Relaxed structures: P63/mmc Ti3SiC2(0001) on P-6m2 NbN(10-11)

8 cells of Ti3SiC2(0001) on 6 of NbN(10-11), with [1-540] along [11-2-3]; the film is strained by +3.7% and +0.6% in the plane and −1.6% along its normal. The learned potential PET-MAD placed the film on the substrate, for up to three pairs of terminations. DFT then relaxed up to 6 Å on each side of the interface, with the rest of the substrate held and the rest of the film rigid, and the same atoms of each slab alone.

The interface (32 C, 42 N, 42 Nb, 16 Si and 48 Ti atoms), relaxed in r2SCAN+rVV10:
180
Lattice="-2.9481 7.6866 0 -7.3701 -3.8433 0 0 0 43.2" pbc="T T F"
N -7.37 -0.96 6.945
N -4.422 -0.96 6.945
N -8.844 2.883 6.945
N -5.896 2.883 6.945
N -2.948 2.883 6.945
N -4.422 6.727 6.945
Nb -5.889 -2.438 7.191
Nb -7.363 1.405 7.191
Nb -4.415 1.405 7.191
Nb -1.467 1.405 7.191
Nb -5.889 5.249 7.191
Nb -2.941 5.249 7.191
N -7.369 -2.997 8.77
N -8.843 0.846 8.77
N -5.895 0.846 8.77
N -2.947 0.846 8.77
N -7.369 4.689 8.77
N -4.421 4.689 8.77
Nb -7.368 -0.805 9.066
Nb -4.42 -0.805 9.066
Nb -8.842 3.038 9.066
Nb -5.894 3.038 9.066
Nb -2.946 3.038 9.066
Nb -4.42 6.881 9.066
N -5.896 -1.306 10.682
N -2.948 -1.306 10.682
N -7.37 2.537 10.682
N -4.422 2.537 10.682
N -1.474 2.537 10.682
N -2.948 6.381 10.682
Nb -7.369 -2.94 10.995
Nb -8.843 0.904 10.995
Nb -5.895 0.904 10.995
Nb -2.947 0.904 10.995
Nb -7.369 4.747 10.995
Nb -4.421 4.747 10.995
N -7.37 0.394 12.585
N -4.422 0.394 12.585
N -1.474 0.394 12.585
N -8.844 4.238 12.585
N -5.896 4.238 12.585
N -2.948 4.238 12.585
Nb -5.896 -1.245 12.903
Nb -2.948 -1.245 12.903
Nb -7.37 2.599 12.903
Nb -4.422 2.599 12.903
Nb -1.474 2.599 12.903
Nb -2.948 6.442 12.903
N -4.422 -1.75 14.486
N -7.369 -1.745 14.489
N -8.842 2.091 14.492
N -5.893 2.095 14.498
N -2.946 2.099 14.496
N -4.422 5.935 14.49
Nb -7.366 0.461 14.814
Nb -4.42 0.46 14.812
Nb -1.474 0.453 14.805
Nb -8.845 4.292 14.8
Nb -5.897 4.296 14.805
Nb -2.947 4.301 14.812
N -5.894 -0.031 16.391
N -2.947 -0.036 16.387
N -7.371 3.798 16.384
N -4.423 3.811 16.405
N -1.472 3.811 16.403
N -2.952 7.634 16.377
Nb -7.382 -1.699 16.725
Nb -4.431 -1.699 16.712
Nb -8.834 2.165 16.738
Nb -2.949 2.159 16.748
Nb -4.42 6.001 16.722
Nb -5.885 2.166 16.755
N -5.922 -2.19 18.22
N -1.459 1.699 18.271
N -5.926 5.5 18.27
N -7.319 1.73 18.388
N -4.373 1.745 18.351
N -2.929 5.539 18.358
Nb -5.894 0.001 18.59
Nb -3.024 -0.031 18.621
Nb -0.07 -0.003 18.626
Nb -8.788 0.055 18.574
Nb -7.41 3.89 18.614
Nb -4.405 3.914 18.596
Ti -6.959 1.84 20.794
Ti -3.817 2.245 20.837
Ti -2.755 5.246 20.809
Ti -5.879 4.755 20.939
Ti -8.023 -1.099 20.962
Ti -8.974 4.284 21.03
Ti -4.865 -0.566 21.07
Ti -1.742 -0.053 21.08
C -8.377 0.722 21.907
C -4.134 4.076 21.916
C -5.245 1.221 21.983
C -2.116 1.711 22.016
C -7.245 3.597 22.003
C -6.334 -1.66 22.052
C -3.17 -1.196 22.064
C -2.991 6.969 22.055
Ti -5.534 2.963 23.248
Ti -2.418 3.466 23.245
Ti -7.734 -2.79 23.337
Ti -4.59 -2.333 23.326
Ti -6.649 0.113 23.288
Ti -3.506 0.592 23.321
Ti -8.656 2.466 23.262
Ti -4.406 5.821 23.289
C -6.939 1.847 24.542
C -3.81 2.336 24.543
C -2.697 5.205 24.547
C -8.05 -1.028 24.553
C -4.918 -0.553 24.56
C -1.782 -0.076 24.563
C -8.962 4.245 24.563
C -5.828 4.722 24.561
Ti -6.325 -1.675 25.638
Ti -3.193 -1.194 25.638
Ti -8.352 0.727 25.638
Ti -5.22 1.207 25.638
Ti -2.087 1.688 25.638
Ti -7.246 3.61 25.638
Ti -4.114 4.09 25.638
Ti -3.009 6.973 25.638
Si -7.756 -2.783 27.631
Si -4.624 -2.302 27.631
Si -6.65 0.1 27.631
Si -3.518 0.58 27.631
Si -8.677 2.502 27.631
Si -5.545 2.982 27.631
Si -2.413 3.463 27.631
Si -4.439 5.865 27.631
Ti -6.324 -1.676 29.625
Ti -3.192 -1.196 29.625
Ti -8.351 0.726 29.625
Ti -5.219 1.207 29.625
Ti -2.087 1.687 29.625
Ti -7.246 3.609 29.625
Ti -4.113 4.089 29.625
Ti -3.008 6.971 29.625
C -8.043 -1.037 30.71
C -4.91 -0.557 30.71
C -1.778 -0.076 30.71
C -6.937 1.846 30.71
C -3.805 2.326 30.71
C -8.964 4.248 30.71
C -5.831 4.728 30.71
C -2.699 5.209 30.71
Ti -7.737 -2.798 31.984
Ti -4.604 -2.318 31.984
Ti -6.631 0.084 31.984
Ti -3.499 0.565 31.984
Ti -8.658 2.487 31.984
Ti -5.526 2.967 31.984
Ti -2.393 3.447 31.984
Ti -4.42 5.849 31.984
C -6.324 -1.677 33.247
C -3.192 -1.196 33.247
C -8.351 0.725 33.247
C -5.219 1.206 33.247
C -2.087 1.686 33.247
C -7.246 3.608 33.247
C -4.114 4.088 33.247
C -3.008 6.971 33.247
Ti -8.044 -1.036 34.338
Ti -4.912 -0.556 34.338
Ti -1.78 -0.076 34.338
Ti -6.939 1.846 34.338
Ti -3.806 2.327 34.338
Ti -8.965 4.248 34.338
Ti -5.833 4.729 34.338
Ti -2.701 5.209 34.338
Si -7.724 -2.794 36.462
Si -4.592 -2.313 36.462
Si -6.619 0.089 36.462
Si -3.487 0.569 36.462
Si -8.646 2.491 36.462
Si -5.513 2.971 36.462
Si -2.381 3.451 36.462
Si -4.408 5.854 36.462

The strained slab of P63/mmc Ti3SiC2(0001) alone (32 C, 16 Si and 48 Ti atoms), relaxed in r2SCAN+rVV10:
96
Lattice="-2.9481 7.6866 0 -7.3701 -3.8433 0 0 0 28.8" pbc="T T F"
Ti -8.051 -1.028 6.637
Ti -4.918 -0.547 6.637
Ti -1.786 -0.067 6.637
Ti -6.945 1.855 6.637
Ti -3.813 2.335 6.637
Ti -8.972 4.257 6.637
Ti -5.84 4.737 6.637
Ti -2.707 5.218 6.637
C -6.335 -1.664 7.628
C -3.202 -1.183 7.628
C -8.361 0.739 7.628
C -5.229 1.219 7.628
C -2.097 1.699 7.628
C -7.256 3.621 7.628
C -4.124 4.101 7.628
C -3.018 6.984 7.628
Ti -7.743 -2.787 8.961
Ti -4.61 -2.307 8.961
Ti -6.637 0.095 8.961
Ti -3.505 0.576 8.961
Ti -8.664 2.498 8.961
Ti -5.532 2.978 8.961
Ti -2.399 3.458 8.961
Ti -4.426 5.86 8.961
C -8.05 -1.026 10.213
C -4.918 -0.545 10.213
C -1.785 -0.065 10.213
C -6.944 1.857 10.213
C -3.812 2.337 10.213
C -8.971 4.259 10.213
C -5.839 4.739 10.213
C -2.707 5.22 10.213
Ti -6.334 -1.663 11.293
Ti -3.202 -1.183 11.293
Ti -8.361 0.739 11.293
Ti -5.229 1.219 11.293
Ti -2.097 1.7 11.293
Ti -7.256 3.622 11.293
Ti -4.123 4.102 11.293
Ti -3.018 6.984 11.293
Si -7.765 -2.771 13.286
Si -4.633 -2.29 13.286
Si -6.66 0.112 13.286
Si -3.527 0.592 13.286
Si -8.686 2.514 13.286
Si -5.554 2.994 13.286
Si -2.422 3.475 13.286
Si -4.449 5.877 13.286
Ti -6.334 -1.664 15.28
Ti -3.201 -1.184 15.28
Ti -8.36 0.738 15.28
Ti -5.228 1.218 15.28
Ti -2.096 1.699 15.28
Ti -7.255 3.621 15.28
Ti -4.123 4.101 15.28
Ti -3.017 6.983 15.28
C -8.052 -1.025 16.366
C -4.92 -0.545 16.366
C -1.787 -0.064 16.366
C -6.946 1.857 16.366
C -3.814 2.338 16.366
C -8.973 4.26 16.366
C -5.841 4.74 16.366
C -2.708 5.22 16.366
Ti -7.746 -2.786 17.639
Ti -4.614 -2.306 17.639
Ti -6.64 0.096 17.639
Ti -3.508 0.577 17.639
Ti -8.667 2.498 17.639
Ti -5.535 2.979 17.639
Ti -2.402 3.459 17.639
Ti -4.429 5.861 17.639
C -6.334 -1.665 18.903
C -3.201 -1.185 18.903
C -8.361 0.737 18.903
C -5.228 1.218 18.903
C -2.096 1.698 18.903
C -7.255 3.62 18.903
C -4.123 4.1 18.903
C -3.017 6.982 18.903
Ti -8.053 -1.024 19.993
Ti -4.921 -0.544 19.993
Ti -1.789 -0.064 19.993
Ti -6.948 1.858 19.993
Ti -3.816 2.338 19.993
Ti -8.975 4.26 19.993
Ti -5.842 4.741 19.993
Ti -2.71 5.221 19.993
Si -7.734 -2.782 22.117
Si -4.601 -2.302 22.117
Si -6.628 0.1 22.117
Si -3.496 0.581 22.117
Si -8.655 2.502 22.117
Si -5.523 2.983 22.117
Si -2.39 3.463 22.117
Si -4.417 5.865 22.117

The interface (32 C, 42 N, 42 Nb, 16 Si and 48 Ti atoms), relaxed in r2SCAN+rVV10:
180
Lattice="-2.9481 7.6866 0 -7.3701 -3.8433 0 0 0 43.2" pbc="T T F"
N -7.37 -0.96 7.011
N -4.422 -0.96 7.011
N -8.844 2.883 7.011
N -5.896 2.883 7.011
N -2.948 2.883 7.011
N -4.422 6.727 7.011
Nb -5.889 -2.438 7.256
Nb -7.363 1.405 7.256
Nb -4.415 1.405 7.256
Nb -1.467 1.405 7.256
Nb -5.889 5.249 7.256
Nb -2.941 5.249 7.256
N -7.369 -2.997 8.836
N -8.843 0.846 8.836
N -5.895 0.846 8.836
N -2.947 0.846 8.836
N -7.369 4.689 8.836
N -4.421 4.689 8.836
Nb -7.368 -0.805 9.132
Nb -4.42 -0.805 9.132
Nb -8.842 3.038 9.132
Nb -5.894 3.038 9.132
Nb -2.946 3.038 9.132
Nb -4.42 6.881 9.132
N -5.896 -1.306 10.747
N -2.948 -1.306 10.747
N -7.37 2.537 10.747
N -4.422 2.537 10.747
N -1.474 2.537 10.747
N -2.948 6.381 10.747
Nb -7.369 -2.94 11.06
Nb -8.843 0.904 11.06
Nb -5.895 0.904 11.06
Nb -2.947 0.904 11.06
Nb -7.369 4.747 11.06
Nb -4.421 4.747 11.06
N -7.37 0.394 12.65
N -4.422 0.394 12.65
N -1.474 0.394 12.65
N -8.844 4.238 12.65
N -5.896 4.238 12.65
N -2.948 4.238 12.65
Nb -5.896 -1.245 12.969
Nb -2.948 -1.245 12.969
Nb -7.37 2.599 12.969
Nb -4.422 2.599 12.969
Nb -1.474 2.599 12.969
Nb -2.948 6.442 12.969
N -4.422 -1.751 14.557
N -7.373 -1.748 14.556
N -8.846 2.095 14.556
N -5.896 2.096 14.562
N -2.949 2.098 14.566
N -4.423 5.935 14.56
Nb -7.368 0.454 14.873
Nb -4.422 0.455 14.876
Nb -1.479 0.454 14.875
Nb -8.848 4.297 14.869
Nb -5.896 4.296 14.875
Nb -2.951 4.297 14.877
N -5.901 -0.044 16.452
N -2.958 -0.045 16.462
N -7.368 3.805 16.47
N -4.422 3.812 16.489
N -1.479 3.807 16.474
N -2.958 7.648 16.481
Nb -7.377 -1.703 16.788
Nb -4.423 -1.698 16.784
Nb -8.85 2.169 16.782
Nb -5.894 2.155 16.806
Nb -2.962 2.152 16.817
Nb -4.426 6.007 16.797
N -7.374 1.699 18.24
N -5.911 -2.208 18.26
N -4.435 1.7 18.293
N -1.488 1.667 18.256
N -5.906 5.503 18.267
N -2.94 5.55 18.275
Nb -8.802 0.041 18.676
Nb -5.941 -0.043 18.711
Nb -2.982 -0.01 18.748
Nb -7.377 3.878 18.707
Nb -4.404 3.914 18.728
Nb -0.006 0.014 18.757
Si -7.781 -1.136 20.904
Si -4.626 -0.681 20.941
Si -8.659 3.163 20.939
Si -4.426 6.718 20.9
Si -6.488 0.999 21.023
Si -5.827 3.437 20.953
Si -2.761 3.649 20.961
Si -2.949 1.136 21.063
Ti -0.018 0.004 22.933
Ti -8.324 1.392 22.933
Ti -4.122 4.794 22.916
Ti -6.275 -0.914 23.014
Ti -3.126 -0.469 23.049
Ti -5.145 1.892 23.006
Ti -7.237 4.334 22.97
Ti -2.039 2.387 23.069
C -5.988 -2.727 24.038
C -6.916 2.557 24.04
C -2.675 5.923 24.004
C -7.999 -0.313 24.102
C -4.864 0.164 24.121
C -1.714 0.629 24.118
C -3.773 3.048 24.077
C -5.803 5.419 24.051
Ti -7.688 -2.092 25.35
Ti -8.625 3.189 25.325
Ti -5.495 3.679 25.334
Ti -2.365 4.173 25.338
Ti -4.37 6.554 25.335
Ti -4.569 -1.611 25.352
Ti -6.604 0.807 25.351
Ti -3.46 1.277 25.37
C -6.289 -0.966 26.613
C -3.157 -0.485 26.613
C -0.025 -0.005 26.613
C -8.316 1.436 26.613
C -5.184 1.917 26.613
C -2.052 2.397 26.613
C -7.211 4.319 26.613
C -4.078 4.799 26.613
Ti -5.981 -2.729 27.699
Ti -8.008 -0.327 27.699
Ti -4.875 0.154 27.699
Ti -1.743 0.634 27.699
Ti -6.902 2.556 27.699
Ti -3.77 3.036 27.699
Ti -5.797 5.438 27.699
Ti -2.664 5.919 27.699
Si -7.685 -2.103 29.693
Si -4.553 -1.623 29.693
Si -6.579 0.779 29.693
Si -3.447 1.26 29.693
Si -8.606 3.181 29.693
Si -5.474 3.662 29.693
Si -2.341 4.142 29.693
Si -4.368 6.544 29.693
Ti -5.981 -2.728 31.687
Ti -8.008 -0.326 31.687
Ti -4.876 0.155 31.687
Ti -1.744 0.635 31.687
Ti -6.903 2.557 31.687
Ti -3.77 3.037 31.687
Ti -5.797 5.439 31.687
Ti -2.665 5.92 31.687
C -6.29 -0.966 32.765
C -3.158 -0.486 32.765
C -0.025 -0.006 32.765
C -8.317 1.436 32.765
C -5.185 1.916 32.765
C -2.052 2.397 32.765
C -7.211 4.318 32.765
C -4.079 4.799 32.765
Ti -7.704 -2.084 34.019
Ti -4.572 -1.604 34.019
Ti -6.599 0.798 34.019
Ti -3.467 1.278 34.019
Ti -8.626 3.2 34.019
Ti -5.493 3.681 34.019
Ti -2.361 4.161 34.019
Ti -4.388 6.563 34.019
C -5.983 -2.727 35.341
C -8.01 -0.325 35.341
C -4.878 0.155 35.341
C -1.745 0.636 35.341
C -6.904 2.557 35.341
C -3.772 3.038 35.341
C -5.799 5.44 35.341
C -2.666 5.92 35.341
Ti -6.299 -0.958 36.299
Ti -3.166 -0.477 36.299
Ti -0.034 0.003 36.299
Ti -8.325 1.444 36.299
Ti -5.193 1.925 36.299
Ti -2.061 2.405 36.299
Ti -7.22 4.327 36.299
Ti -4.088 4.807 36.299

The strained slab of P63/mmc Ti3SiC2(0001) alone (32 C, 16 Si and 48 Ti atoms), relaxed in r2SCAN+rVV10:
96
Lattice="-2.9481 7.6866 0 -7.3701 -3.8433 0 0 0 28.8" pbc="T T F"
Si -2.598 5.775 6.517
Si -5.752 -2.352 6.666
Si -0.729 1.391 6.73
Si -1.655 -0.826 6.828
Si -4.807 -0.23 6.765
Si -6.917 0.814 6.752
Si -7.923 3.023 6.808
Si -1.689 3.649 6.778
Ti -6.407 -0.987 8.926
Ti -3.224 -0.491 8.912
Ti -0.078 -0.019 8.915
Ti -8.399 1.417 8.94
Ti -5.317 1.84 8.883
Ti -4.106 4.835 8.871
Ti -2.095 2.365 8.975
Ti -7.348 4.313 8.955
C -3.863 3.017 9.895
C -5.871 5.428 9.922
C -6.059 -2.745 10.016
C -8.114 -0.361 10.024
C -4.985 0.147 9.988
C -1.815 0.597 9.999
C -6.979 2.539 9.985
C -2.754 5.891 9.987
Ti -5.566 3.651 11.231
Ti -7.782 -2.116 11.282
Ti -4.655 -1.619 11.272
Ti -6.686 0.772 11.271
Ti -3.561 1.25 11.261
Ti -8.709 3.173 11.287
Ti -2.456 4.136 11.271
Ti -4.469 6.537 11.259
C -6.377 -0.989 12.528
C -3.245 -0.508 12.528
C -0.112 -0.028 12.528
C -8.404 1.413 12.528
C -5.271 1.894 12.528
C -2.139 2.374 12.528
C -7.298 4.296 12.528
C -4.166 4.776 12.528
Ti -6.068 -2.752 13.615
Ti -8.095 -0.35 13.615
Ti -4.963 0.13 13.615
Ti -1.831 0.611 13.615
Ti -6.99 2.533 13.615
Ti -3.857 3.013 13.615
Ti -5.884 5.415 13.615
Ti -2.752 5.895 13.615
Si -7.772 -2.126 15.609
Si -4.64 -1.646 15.609
Si -6.667 0.756 15.609
Si -3.535 1.237 15.609
Si -8.694 3.158 15.609
Si -5.561 3.639 15.609
Si -2.429 4.119 15.609
Si -4.456 6.521 15.609
Ti -6.069 -2.751 17.602
Ti -8.096 -0.349 17.602
Ti -4.963 0.132 17.602
Ti -1.831 0.612 17.602
Ti -6.99 2.534 17.602
Ti -3.858 3.014 17.602
Ti -5.885 5.416 17.602
Ti -2.752 5.897 17.602
C -6.378 -0.99 18.681
C -3.245 -0.509 18.681
C -0.113 -0.029 18.681
C -8.405 1.413 18.681
C -5.272 1.893 18.681
C -2.14 2.373 18.681
C -7.299 4.295 18.681
C -4.167 4.776 18.681
Ti -7.792 -2.108 19.935
Ti -4.66 -1.627 19.935
Ti -6.686 0.775 19.935
Ti -3.554 1.255 19.935
Ti -8.713 3.177 19.935
Ti -5.581 3.657 19.935
Ti -2.449 4.138 19.935
Ti -4.475 6.54 19.935
C -6.071 -2.75 21.257
C -8.097 -0.348 21.257
C -4.965 0.132 21.257
C -1.833 0.613 21.257
C -6.992 2.534 21.257
C -3.86 3.014 21.257
C -5.886 5.417 21.257
C -2.754 5.897 21.257
Ti -6.386 -0.981 22.214
Ti -3.254 -0.501 22.214
Ti -0.121 -0.02 22.214
Ti -8.413 1.421 22.214
Ti -5.281 1.901 22.214
Ti -2.148 2.382 22.214
Ti -7.307 4.304 22.214
Ti -4.175 4.784 22.214
